Relaxed point defects in AuAgSc2O4 (Pbcm)

Each is one defect in a periodic cell, named by the atoms that it adds and removes. Nearby atoms may have rearranged, and its site needn't be the most stable one. Unless it was free, the lattice is the bulk crystal's, which may come from another functional.

Ag in place of one Sc atom (Ag17Au16O64Sc31, charge -2), relaxed in r2SCAN+rVV10:
128
Lattice="-12.7942 0 0 -6.3971 -11.0912 0 -6.3971 0 12.3015" pbc="T T T"
Sc -16.735 -9.706 0
Sc -10.402 -9.706 0
Sc -7.217 -9.706 0
Sc -15.206 -6.961 0.004
Sc -11.998 -6.965 0.004
Sc -8.831 -6.936 0.002
Sc -5.573 -6.938 0.001
Sc -13.617 -4.171 0.01
Sc -10.378 -4.163 0.002
Sc -11.97 -1.385 0
O -18.428 -10.634 1.033
O -8.764 -10.646 0.984
O -16.819 -7.857 1.023
O -10.404 -7.86 1.022
O -7.195 -7.847 1.05
O -15.198 -5.059 0.996
O -11.992 -5.051 1.047
O -8.78 -5.093 1.007
O -13.594 -2.307 1.04
O -10.427 -2.335 0.988
O -4.001 -2.333 0.987
O -15.401 -10.764 1.099
O -5.615 -5.081 1.051
O -7.193 -2.318 1.06
O -11.765 -10.759 1.157
O -13.597 -7.568 1.157
Ag -15.205 -10.657 3.111
Au -11.914 -10.662 3.135
Au -18.393 -10.635 3.052
Ag -8.785 -10.642 3.052
Ag -16.805 -7.862 3.086
Ag -10.441 -7.865 3.089
Au -13.608 -7.762 3.134
Au -7.209 -7.846 3.068
Ag -15.177 -5.088 3.071
Au -11.978 -5.069 3.073
Ag -8.772 -5.091 3.077
Au -5.592 -5.081 3.075
Au -13.608 -2.316 3.064
Ag -10.411 -2.317 3.062
Au -7.207 -2.316 3.081
Ag -4.033 -2.322 3.063
O -21.597 -10.639 5.132
O -18.382 -10.632 5.085
O -7.193 -7.833 5.096
O -11.998 -5.084 5.115
O -5.601 -5.077 5.11
O -13.587 -2.317 5.099
O -10.399 -2.321 5.148
O -7.188 -2.308 5.116
O -15.162 -10.625 5.178
O -12.021 -10.614 5.161
O -16.793 -7.856 5.163
O -13.585 -7.868 5.164
O -10.41 -7.86 5.168
O -15.18 -5.094 5.161
O -8.786 -5.09 5.158
O -16.806 -2.321 5.151
Sc -20.01 -9.707 6.094
Sc -16.771 -9.705 6.147
Sc -18.373 -6.932 6.148
Sc -15.212 -1.386 6.135
Sc -11.975 -1.387 6.134
Sc -8.816 -1.386 6.147
Sc -13.613 -9.704 6.206
Sc -10.374 -9.707 6.156
Sc -15.211 -6.934 6.166
Sc -11.975 -6.933 6.168
Sc -8.815 -6.933 6.155
Sc -16.768 -4.16 6.151
Sc -13.61 -4.16 6.151
Sc -10.376 -4.16 6.151
Sc -7.214 -4.161 6.151
Sc -5.578 -1.387 6.154
O -21.559 -8.786 7.123
O -18.418 -8.797 7.139
O -16.806 -5.999 7.15
O -15.18 -3.226 7.141
O -8.786 -3.229 7.143
O -13.586 -0.452 7.137
O -10.41 -0.461 7.134
O -3.999 -0.463 7.14
O -15.2 -8.772 7.169
O -11.985 -8.78 7.215
O -19.983 -6.012 7.187
O -13.587 -6.003 7.203
O -10.4 -5.999 7.153
O -18.396 -3.243 7.191
O -11.998 -3.236 7.187
O -7.194 -0.487 7.206
Ag -21.599 -8.756 9.191
Ag -15.182 -8.77 9.249
Au -11.994 -8.777 9.248
Au -18.311 -8.747 9.164
Au -20.004 -6.004 9.222
Ag -16.827 -5.997 9.238
Au -13.608 -6.006 9.237
Ag -10.411 -6.004 9.239
Au -11.978 -3.253 9.227
Au -18.387 -3.24 9.226
Ag -15.177 -3.235 9.231
Ag -8.771 -3.23 9.224
Au -13.609 -0.561 9.167
Ag -16.805 -0.458 9.216
Ag -10.443 -0.455 9.214
Au -7.209 -0.476 9.234
O -18.158 -8.652 11.142
O -13.596 -0.756 11.144
O -21.796 -8.649 11.203
O -19.987 -6.003 11.242
O -18.408 -3.241 11.249
O -15.161 -8.766 11.316
O -12.03 -8.779 11.268
O -16.794 -5.988 11.314
O -13.593 -6.014 11.262
O -10.427 -5.987 11.313
O -15.199 -3.263 11.306
O -11.991 -3.27 11.254
O -8.78 -3.228 11.294
O -16.818 -0.465 11.279
O -10.404 -0.46 11.281
O -7.195 -0.474 11.252
Ag -19.968 -9.707 12.297
Sc -10.377 -4.159 12.299
Sc -13.618 -4.15 12.291
Sc -15.205 -1.36 12.298
Sc -11.999 -1.357 12.298
Sc -8.831 -1.386 12.299

Ag in place of one Sc atom (Ag17Au16O64Sc31, charge -1, atomic moments summing to 0.9 μB), relaxed in r2SCAN+rVV10:
128
Lattice="-12.7942 0 0 -6.3971 -11.0912 0 -6.3971 0 12.3015" pbc="T T T"
Sc -16.741 -9.708 0.002
Ag -13.589 -9.705 0.004
Sc -7.214 -9.706 0
Sc -15.198 -6.93 0.037
Sc -12.003 -6.932 0.039
Sc -8.828 -6.934 0.007
Sc -5.574 -6.937 0.006
Sc -13.616 -4.156 0.004
Sc -10.378 -4.162 0.002
O -15.254 -10.697 1.039
O -18.402 -10.627 1.036
O -8.784 -10.638 0.988
O -16.806 -7.868 1.012
O -10.41 -7.869 1.012
O -7.194 -7.857 1.05
O -8.786 -5.097 1.008
O -15.196 -5.047 1.002
O -13.592 -2.294 1.034
O -10.413 -2.319 0.985
O -7.193 -2.32 1.044
O -4.014 -2.317 0.982
O -11.925 -10.687 1.084
O -5.608 -5.086 1.053
O -11.993 -5.036 1.053
O -13.597 -7.54 1.179
Au -18.375 -10.629 3.059
Ag -15.159 -10.644 3.09
Au -11.984 -10.638 3.092
Ag -8.784 -10.635 3.056
Ag -16.807 -7.866 3.086
Ag -10.437 -7.866 3.086
Au -7.205 -7.851 3.074
Ag -15.177 -5.076 3.08
Au -11.976 -5.064 3.082
Ag -8.773 -5.094 3.081
Au -5.588 -5.089 3.079
Au -13.604 -2.312 3.06
Ag -10.406 -2.318 3.059
Au -7.207 -2.323 3.07
Ag -4.039 -2.32 3.057
Au -13.605 -7.751 3.156
O -18.385 -10.62 5.089
O -12.014 -10.616 5.124
O -8.8 -10.63 5.131
O -7.192 -7.836 5.104
O -11.999 -5.087 5.119
O -5.602 -5.082 5.113
O -13.588 -2.318 5.09
O -10.398 -2.322 5.141
O -7.191 -2.309 5.103
O -4.015 -2.323 5.14
O -15.172 -10.628 5.166
O -16.798 -7.858 5.166
O -13.586 -7.863 5.176
O -10.411 -7.857 5.166
O -15.182 -5.099 5.166
O -8.785 -5.092 5.161
Sc -20.011 -9.703 6.111
Sc -15.215 -1.387 6.123
Sc -11.975 -1.388 6.122
Sc -8.816 -1.388 6.143
Sc -5.58 -1.388 6.141
Sc -16.772 -9.704 6.152
Sc -13.614 -9.708 6.19
Sc -10.375 -9.704 6.151
Sc -18.371 -6.933 6.158
Sc -15.217 -6.936 6.178
Sc -11.972 -6.934 6.179
Sc -8.819 -6.933 6.159
Sc -16.769 -4.16 6.152
Sc -13.612 -4.158 6.151
Sc -10.376 -4.159 6.151
Sc -7.214 -4.158 6.15
O -21.569 -8.784 7.138
O -15.183 -3.221 7.137
O -8.786 -3.228 7.143
O -13.588 -0.456 7.125
O -10.411 -0.463 7.132
O -4.004 -0.462 7.131
O -18.413 -8.795 7.177
O -15.197 -8.782 7.172
O -11.989 -8.791 7.214
O -19.985 -6.011 7.194
O -16.809 -5.997 7.162
O -13.588 -6.001 7.208
O -10.399 -5.997 7.162
O -18.396 -3.238 7.189
O -11.999 -3.232 7.184
O -7.191 -0.484 7.198
Au -13.608 -0.574 9.146
Ag -21.548 -8.775 9.216
Au -18.378 -8.775 9.208
Ag -15.181 -8.777 9.246
Au -11.976 -8.786 9.243
Au -20.002 -6.001 9.228
Ag -16.833 -6.002 9.244
Au -13.604 -6.012 9.239
Ag -10.406 -6.004 9.243
Au -11.975 -3.261 9.22
Au -18.384 -3.234 9.222
Ag -15.177 -3.246 9.223
Ag -8.771 -3.228 9.222
Ag -16.807 -0.456 9.212
Ag -10.437 -0.455 9.212
Au -7.203 -0.472 9.228
O -13.597 -0.778 11.123
O -18.313 -8.72 11.215
O -11.993 -3.284 11.249
O -18.403 -3.235 11.248
O -15.18 -8.773 11.315
O -12.002 -8.785 11.267
O -21.641 -8.721 11.27
O -19.987 -6 11.252
O -16.806 -6.003 11.32
O -13.591 -6.026 11.264
O -10.411 -6.003 11.317
O -15.197 -3.274 11.301
O -8.785 -3.223 11.295
O -16.807 -0.453 11.286
O -10.41 -0.45 11.286
O -7.194 -0.464 11.252
Sc -16.791 -9.706 12.3
Sc -13.617 -4.167 12.297
Sc -10.377 -4.159 12.3
Sc -18.366 -1.383 12.294
Sc -15.201 -1.389 12.264
Sc -12.002 -1.387 12.258
Sc -8.831 -1.384 12.295

Sc in place of one O atom (Ag16Au16O63Sc33, charge +1), loosely relaxed in r2SCAN+rVV10:
128
Lattice="-12.7942 0 0 -6.3971 -11.0912 0 -6.3971 0 12.3015" pbc="T T T"
Sc -13.628 -9.667 0.012
Sc -10.418 -9.662 0.009
Sc -16.758 -9.636 0.037
Sc -7.308 -9.609 0.012
Sc -8.852 -6.878 0.013
Sc -10.385 -4.152 0.024
Sc -7.233 -4.119 0
Sc -3.992 -4.116 0
Sc -8.874 -1.357 0.078
Sc -2.434 -1.331 0.111
Sc -13.629 -4.085 0.162
O -13.134 -1.899 0.499
O -15.206 -10.596 1.007
O -12.032 -10.59 1.03
O -8.81 -10.57 1.027
O -16.804 -7.797 0.985
O -13.62 -7.811 1.027
O -10.443 -7.821 1.007
O -7.228 -7.777 1.046
O -15.241 -5.112 0.978
O -8.793 -5.057 1.019
O -5.625 -5.047 1.034
O -7.212 -2.261 1.045
O -4.085 -2.271 0.978
O -11.996 -5.032 1.081
O -10.43 -2.338 1.168
Sc -12.087 -1.66 2.096
Au -18.401 -10.179 2.459
Au -14.22 -2.797 2.97
Ag -8.652 -10.735 3.102
Ag -15.24 -10.594 3.074
Au -11.984 -10.592 3.062
Ag -16.788 -7.83 3.072
Au -13.587 -7.836 3.061
Ag -10.459 -7.846 3.085
Au -7.204 -7.835 3.081
Ag -15.266 -5.339 3.077
Ag -8.693 -5.313 3.087
Au -5.586 -5.077 3.062
Au -11.983 -5.002 3.121
Au -7.08 -2.261 3.067
Ag -4.153 -2.221 3.069
Ag -9.806 -2.77 3.222
O -18.377 -10.629 5.124
O -15.178 -10.638 5.126
O -11.96 -10.604 5.084
O -16.786 -7.853 5.145
O -13.564 -7.828 5.089
O -7.17 -7.837 5.098
O -11.967 -5.057 5.142
O -5.591 -5.094 5.085
O -16.765 -2.302 5.144
O -7.16 -2.304 5.084
O -21.557 -10.649 5.166
O -10.391 -7.86 5.157
O -15.14 -5.107 5.157
O -8.778 -5.091 5.152
O -10.401 -2.316 5.181
O -13.546 -2.282 5.285
Sc -19.952 -9.725 6.1
Sc -16.789 -9.726 6.114
Sc -13.599 -9.683 6.089
Sc -16.732 -4.166 6.09
Sc -7.201 -4.163 6.121
Sc -5.531 -1.371 6.116
Sc -10.339 -9.703 6.161
Sc -18.354 -6.931 6.165
Sc -15.195 -6.929 6.179
Sc -11.959 -6.922 6.163
Sc -8.8 -6.94 6.162
Sc -13.583 -4.112 6.179
Sc -10.356 -4.146 6.219
Sc -15.156 -1.399 6.191
Sc -8.811 -1.383 6.152
Sc -11.976 -1.346 6.169
O -21.548 -8.77 7.145
O -15.155 -8.785 7.137
O -16.793 -5.992 7.15
O -5.579 -3.246 7.116
O -7.16 -0.45 7.104
O -18.375 -8.763 7.201
O -11.993 -8.786 7.212
O -19.97 -6.003 7.209
O -13.565 -6.021 7.215
O -10.382 -6.013 7.16
O -15.213 -3.26 7.187
O -11.945 -3.248 7.249
O -8.732 -3.223 7.174
O -10.345 -0.444 7.184
O -4.005 -0.447 7.17
O -13.579 -0.412 7.258
Au -18.35 -3.431 9.095
Au -7.366 -0.281 9.07
Au -18.382 -8.754 9.224
Ag -21.527 -8.713 9.215
Ag -15.202 -8.702 9.218
Au -20.007 -5.981 9.245
Ag -16.782 -6.029 9.228
Au -13.603 -6.002 9.234
Ag -10.434 -5.988 9.219
Ag -16.576 -0.244 9.233
Au -11.986 -8.789 9.252
Ag -15.179 -3.223 9.256
Au -11.97 -3.231 9.253
Ag -8.753 -3.214 9.274
Au -13.606 -0.433 9.266
Ag -10.427 -0.429 9.251
O -18.377 -3.471 11.111
Sc -18.592 -1.452 11.081
O -7.424 -0.218 11.08
O -21.624 -8.77 11.301
O -12.023 -8.82 11.319
O -18.427 -8.745 11.26
O -15.215 -8.714 11.317
O -16.815 -5.971 11.314
O -13.615 -5.972 11.265
O -10.448 -5.959 11.281
O -19.999 -5.915 11.286
O -15.238 -3.16 11.344
O -12.032 -3.214 11.271
O -13.673 -0.441 11.291
O -10.4 -0.423 11.331
O -8.747 -3.157 11.385
O -16.914 -0.418 11.356
Sc -21.625 -6.876 12.233
Sc -18.404 -6.887 12.297
Sc -11.998 -6.887 12.292
Sc -12.007 -1.347 12.252

Sc in place of one O atom (Ag16Au16O63Sc33, charge +3), loosely relaxed in r2SCAN+rVV10:
128
Lattice="-12.7942 0 0 -6.3971 -11.0912 0 -6.3971 0 12.3015" pbc="T T T"
Sc -10.367 -9.748 0.004
Sc -5.569 -1.432 0.012
Sc -2.412 -1.431 0.018
Sc -13.571 -9.731 0.053
Sc -8.814 -1.423 0.056
O -16.77 -7.926 0.93
O -8.761 -10.678 1.042
O -15.206 -10.616 0.972
O -13.571 -7.86 1.042
O -10.398 -7.885 0.988
O -15.165 -5.113 0.957
O -12.008 -5.118 1
O -8.763 -5.132 0.979
O -5.594 -5.118 1.016
O -13.567 -2.432 0.983
O -10.412 -2.387 1.004
O -3.989 -2.366 1.005
O -11.988 -10.667 1.072
O -7.187 -7.89 1.07
O -7.187 -2.353 1.051
Au -17.991 -10.598 2.111
Ag -9.397 -10.133 3.017
Ag -16.802 -7.91 3.013
Ag -10.533 -7.623 3.042
Ag -15.201 -5.141 3.027
Au -11.996 -5.08 3.026
Ag -8.732 -5.066 3.04
Au -5.589 -5.099 3.038
Au -13.585 -2.592 2.983
Au -12.119 -10.658 3.089
Ag -15.164 -10.612 3.056
Au -7.18 -7.962 3.106
Au -13.602 -7.849 3.071
Ag -10.45 -2.258 3.092
Au -7.212 -2.321 3.074
Ag -4.036 -2.341 3.076
Sc -13.436 -0.147 3.945
O -13.549 -2.047 5.002
O -21.398 -10.632 5.077
O -15.183 -10.612 5.133
O -12.022 -10.603 5.105
O -19.974 -7.94 5.137
O -16.798 -7.858 5.091
O -13.581 -7.839 5.102
O -10.421 -7.84 5.104
O -15.168 -5.056 5.096
O -8.776 -5.058 5.105
O -12.007 -5.049 5.057
O -5.608 -5.045 5.063
O -7.186 -2.278 5.1
O -18.515 -10.638 5.227
O -3.978 -2.256 5.15
O -10.467 -2.235 5.181
Sc -16.758 -9.671 6.109
Sc -10.398 -9.661 6.107
Sc -18.359 -6.892 6.071
Sc -15.217 -6.909 6.11
Sc -11.977 -6.903 6.148
Sc -8.819 -6.895 6.077
Sc -13.606 -4.159 6.105
Sc -16.77 -4.14 6.092
Sc -10.365 -4.136 6.091
Sc -8.804 -1.365 6.129
Sc -5.591 -1.365 6.145
Sc -13.624 -9.68 6.172
Sc -7.214 -4.138 6.151
Sc -15.256 -1.381 6.273
Sc -11.919 -1.372 6.411
Sc -19.976 -9.619 6.5
O -15.198 -8.741 7.128
O -8.866 -8.727 7.142
O -16.8 -5.97 7.091
O -10.395 -5.971 7.102
O -7.189 -6.014 7.135
O -15.154 -3.226 7.115
O -8.797 -3.211 7.115
O -4.008 -0.388 7.13
O -11.976 -8.767 7.181
O -18.314 -8.7 7.229
O -13.594 -5.961 7.158
O -12.018 -3.277 7.188
O -5.585 -3.222 7.157
O -10.348 -0.393 7.192
O -7.189 -0.448 7.216
O -13.633 -0.474 7.29
Ag -15.163 -8.767 9.216
Au -11.987 -8.809 9.222
Ag -21.585 -8.707 9.198
Au -19.99 -6.029 9.166
Ag -16.8 -6.004 9.181
Au -13.597 -6.014 9.2
Ag -10.417 -5.993 9.191
Au -18.358 -3.255 9.177
Ag -15.153 -3.253 9.218
Au -11.991 -3.258 9.223
Ag -8.781 -3.227 9.191
Ag -16.852 -0.46 9.23
Au -18.34 -8.775 9.254
Au -13.626 -0.488 9.313
Au -7.175 -0.46 9.261
Ag -10.354 -0.438 9.266
O -21.476 -8.775 11.248
O -19.974 -6.076 11.197
O -13.574 -6.063 11.234
O -18.362 -3.303 11.205
O -11.993 -3.258 11.248
O -12.02 -8.856 11.271
O -18.375 -8.845 11.272
O -15.166 -8.825 11.309
O -16.779 -6.045 11.27
O -10.4 -6.047 11.277
O -15.179 -3.239 11.303
O -8.789 -3.244 11.265
O -16.834 -0.489 11.334
O -13.587 -0.495 11.32
O -10.388 -0.494 11.332
O -7.138 -0.479 11.324
Sc -23.051 -9.665 12.062
Sc -20.012 -4.235 12.187
Sc -18.355 -1.536 12.219
Sc -13.659 -9.707 12.298
Sc -18.358 -6.969 12.254
Sc -15.204 -6.956 12.288
Sc -11.965 -6.962 12.299
Sc -21.588 -6.942 12.296
Sc -16.742 -4.221 12.294
Sc -13.603 -4.193 12.261
Sc -10.369 -4.196 12.26

Sc in place of one O atom (Ag16Au16O63Sc33, charge +5), loosely relaxed in r2SCAN+rVV10:
128
Lattice="-12.7942 0 0 -6.3971 -11.0912 0 -6.3971 0 12.3015" pbc="T T T"
Sc -13.597 -9.715 0.039
Sc -15.196 -6.928 0.002
Sc -8.801 -6.943 0.028
Sc -5.569 -6.944 0.004
Sc -10.327 -4.224 0.034
Sc -8.789 -1.42 -0.001
Sc -2.335 -1.45 0.167
O -15.189 -10.626 0.979
O -11.938 -10.606 1.012
O -16.784 -7.939 0.97
O -10.427 -7.934 0.977
O -15.168 -5.109 0.982
O -12.002 -5.1 1.044
O -8.741 -5.126 1.009
O -5.589 -5.107 1.028
O -13.443 -2.449 1.006
O -10.432 -2.323 0.973
O -7.16 -2.314 1.034
O -3.98 -2.341 1.041
O -13.585 -7.863 1.054
O -7.168 -7.927 1.063
O -8.007 -10.89 1.534
Ag -9.524 -9.64 2.54
Au -11.993 -10.665 3.044
Ag -14.82 -10.636 3.035
Ag -16.789 -7.827 3.031
Au -13.533 -2.581 3.016
Ag -10.412 -2.325 3.043
Au -7.178 -7.926 3.086
Au -13.625 -7.845 3.086
Ag -10.704 -7.39 3.069
Ag -15.224 -5.135 3.057
Au -5.598 -5.105 3.053
Au -12.039 -5.02 3.072
Ag -8.727 -5.048 3.073
Ag -4.057 -2.372 3.104
Au -7.197 -2.319 3.064
Au -17.413 -10.57 3.182
Sc -13.833 -0.022 3.549
O -18.704 -10.705 4.889
O -8.732 -10.658 4.971
O -13.638 -2.234 5.027
O -15.172 -10.619 5.109
O -12.038 -10.633 5.059
O -16.804 -7.868 5.097
O -7.212 -7.901 5.094
O -13.592 -7.846 5.11
O -10.446 -7.83 5.114
O -15.196 -5.079 5.126
O -12.03 -5.056 5.093
O -8.807 -5.072 5.13
O -5.626 -5.073 5.074
O -10.445 -2.283 5.118
O -7.215 -2.293 5.089
O -4.017 -2.301 5.159
Sc -10.413 -9.687 6.044
Sc -18.387 -6.912 6.091
Sc -15.221 -6.909 6.132
Sc -8.845 -6.91 6.112
Sc -16.795 -4.166 6.134
Sc -13.637 -4.159 6.139
Sc -7.238 -4.152 6.149
Sc -10.389 -4.147 6.139
Sc -8.83 -1.383 6.142
Sc -5.607 -1.386 6.148
Sc -16.73 -9.664 6.163
Sc -13.609 -9.695 6.163
Sc -11.995 -6.918 6.193
Sc -15.269 -1.408 6.231
Sc -11.996 -1.407 6.203
Sc -20.038 -9.664 6.302
O -18.377 -8.792 7.14
O -15.205 -8.773 7.135
O -8.858 -8.785 7.098
O -16.827 -6.014 7.122
O -10.413 -5.983 7.136
O -15.196 -3.233 7.144
O -8.811 -3.21 7.137
O -10.451 -0.412 7.107
O -4.02 -0.4 7.11
O -11.984 -8.8 7.193
O -13.616 -5.989 7.197
O -7.205 -6.029 7.155
O -12.031 -3.226 7.18
O -5.62 -3.233 7.156
O -13.616 -0.466 7.197
O -7.215 -0.457 7.218
Ag -21.583 -8.751 9.172
Au -18.401 -8.785 9.161
Ag -15.138 -8.78 9.222
Au -11.983 -8.844 9.234
Au -20.005 -6.037 9.182
Ag -16.81 -6.017 9.218
Au -13.609 -6.031 9.229
Ag -10.423 -5.994 9.219
Au -18.364 -3.291 9.16
Ag -15.16 -3.256 9.23
Au -11.985 -3.223 9.215
Ag -8.773 -3.203 9.23
Au -13.602 -0.468 9.241
Ag -10.353 -0.483 9.245
Ag -16.83 -0.434 9.216
Au -7.192 -0.468 9.258
O -21.506 -8.769 11.249
O -18.483 -8.753 11.184
O -19.984 -6.07 11.218
O -18.339 -3.394 11.177
O -11.968 -3.235 11.248
O -12.006 -8.881 11.306
O -15.179 -8.847 11.339
O -16.773 -6.051 11.32
O -13.584 -6.069 11.263
O -10.401 -6.037 11.305
O -15.179 -3.246 11.318
O -8.758 -3.19 11.332
O -16.843 -0.45 11.345
O -13.554 -0.467 11.273
O -7.157 -0.48 11.329
O -10.243 -0.455 11.401
Sc -16.927 -9.645 12.032
Sc -23.029 -9.652 12.112
Sc -18.351 -1.615 12.054
Sc -13.648 -9.698 12.227
Sc -20.013 -4.243 12.221
Sc -18.386 -6.917 12.296
Sc -13.58 -4.176 12.262
Sc -10.361 -4.177 12.277
Sc -11.926 -1.412 12.298

Sc in place of one O atom (Ag16Au16O63Sc33, charge -1), loosely relaxed in r2SCAN+rVV10:
128
Lattice="-12.7942 0 0 -6.3971 -11.0912 0 -6.3971 0 12.3015" pbc="T T T"
Sc -13.6 -9.664 0.009
Sc -10.326 -9.667 0.009
Sc -5.552 -6.844 0.031
Sc -13.551 -4.091 0.048
Sc -7.187 -4.118 0.05
Sc -3.933 -4.099 0.007
O -18.271 -10.918 0.093
Sc -5.545 -1.336 0.083
O -10.542 -2.088 0.513
O -13.336 -2.067 0.555
O -15.263 -10.672 0.824
O -8.677 -10.603 0.979
O -16.741 -7.76 0.973
O -13.555 -7.811 1.03
O -10.371 -7.828 0.987
O -7.176 -7.811 1.018
O -11.945 -5.096 1.018
O -8.79 -5.053 1.013
O -15.123 -5.011 1.026
O -3.936 -2.261 1.026
O -7.258 -2.221 1.013
O -11.974 -10.555 1.056
O -5.561 -5.004 1.064
Sc -11.905 -1.148 1.649
Ag -15.448 -10.683 2.967
Au -18.271 -9.978 2.968
Au -7.264 -2.262 3.028
Au -11.967 -10.6 3.064
Ag -8.594 -10.638 3.085
Ag -10.43 -7.878 3.078
Au -13.586 -7.834 3.056
Au -7.247 -7.828 3.062
Ag -16.642 -7.701 3.077
Ag -8.702 -5.293 3.074
Au -11.931 -5.244 3.098
Au -5.575 -5.072 3.073
Ag -15.069 -5.023 3.1
Ag -10.06 -2.886 3.081
Ag -3.987 -2.273 3.082
Au -12.775 -2.682 3.467
O -7.224 -2.336 5.034
O -15.244 -10.654 5.077
O -11.987 -10.626 5.067
O -7.219 -7.87 5.098
O -13.609 -7.842 5.08
O -8.84 -5.127 5.139
O -5.631 -5.132 5.078
O -16.788 -2.323 5.129
O -21.594 -10.676 5.171
O -16.816 -7.872 5.158
O -10.426 -7.896 5.164
O -15.152 -5.114 5.164
O -12.028 -5.132 5.172
O -18.438 -10.681 5.317
O -10.444 -2.354 5.258
O -13.68 -2.345 5.405
Sc -13.651 -9.72 6.022
Sc -16.782 -4.191 6.065
Sc -7.249 -4.187 6.082
Sc -8.861 -1.413 6.093
Sc -5.57 -1.388 6.097
Sc -16.821 -9.753 6.151
Sc -20.013 -9.747 6.165
Sc -10.388 -9.747 6.189
Sc -18.395 -6.961 6.152
Sc -15.234 -6.964 6.167
Sc -11.994 -6.966 6.173
Sc -8.842 -6.972 6.159
Sc -10.406 -4.181 6.213
Sc -12.012 -1.394 6.247
Sc -13.645 -4.179 6.293
Sc -15.254 -1.405 6.259
O -7.2 -0.476 7.018
O -15.176 -8.815 7.121
O -16.827 -6.009 7.126
O -8.755 -3.263 7.137
O -5.633 -3.263 7.057
O -18.413 -8.752 7.223
O -12.054 -8.839 7.168
O -8.813 -8.789 7.166
O -13.618 -6.085 7.248
O -10.413 -6.054 7.18
O -7.215 -6.02 7.179
O -15.31 -3.31 7.203
O -10.352 -0.474 7.205
O -4.084 -0.471 7.183
O -11.992 -3.312 7.302
O -13.661 -0.446 7.287
Au -18.399 -3.426 9.04
Au -7.383 -0.368 8.98
Ag -21.588 -8.762 9.233
Au -18.378 -8.753 9.242
Au -11.982 -8.769 9.194
Ag -15.172 -8.732 9.197
Au -20.012 -6.01 9.214
Ag -16.77 -6.025 9.2
Ag -10.411 -5.99 9.248
Ag -8.774 -3.256 9.215
Ag -15.318 -3.124 9.248
Au -13.601 -6.006 9.267
Au -11.972 -3.246 9.312
Au -13.572 -0.427 9.278
Ag -10.47 -0.43 9.262
Ag -16.532 -0.355 9.488
O -18.389 -3.493 11.042
O -7.502 -0.325 10.951
O -11.983 -8.584 11.222
Sc -18.537 -1.425 11.164
O -18.367 -8.773 11.269
O -21.531 -8.682 11.307
O -15.158 -8.729 11.281
O -19.96 -5.954 11.25
O -16.752 -5.976 11.277
O -13.556 -5.937 11.293
O -10.37 -5.917 11.321
O -15.114 -3.283 11.303
O -11.977 -3.176 11.335
O -8.766 -3.214 11.3
O -13.461 -0.409 11.286
O -10.422 -0.416 11.338
Sc -15.167 -1.36 12.059
Sc -13.55 -9.666 12.204
Sc -23.17 -9.554 12.265
Sc -18.338 -6.901 12.258
Sc -15.183 -6.898 12.287
Sc -21.557 -6.845 12.285
Sc -16.76 -4.128 12.268
Sc -8.793 -1.338 12.258
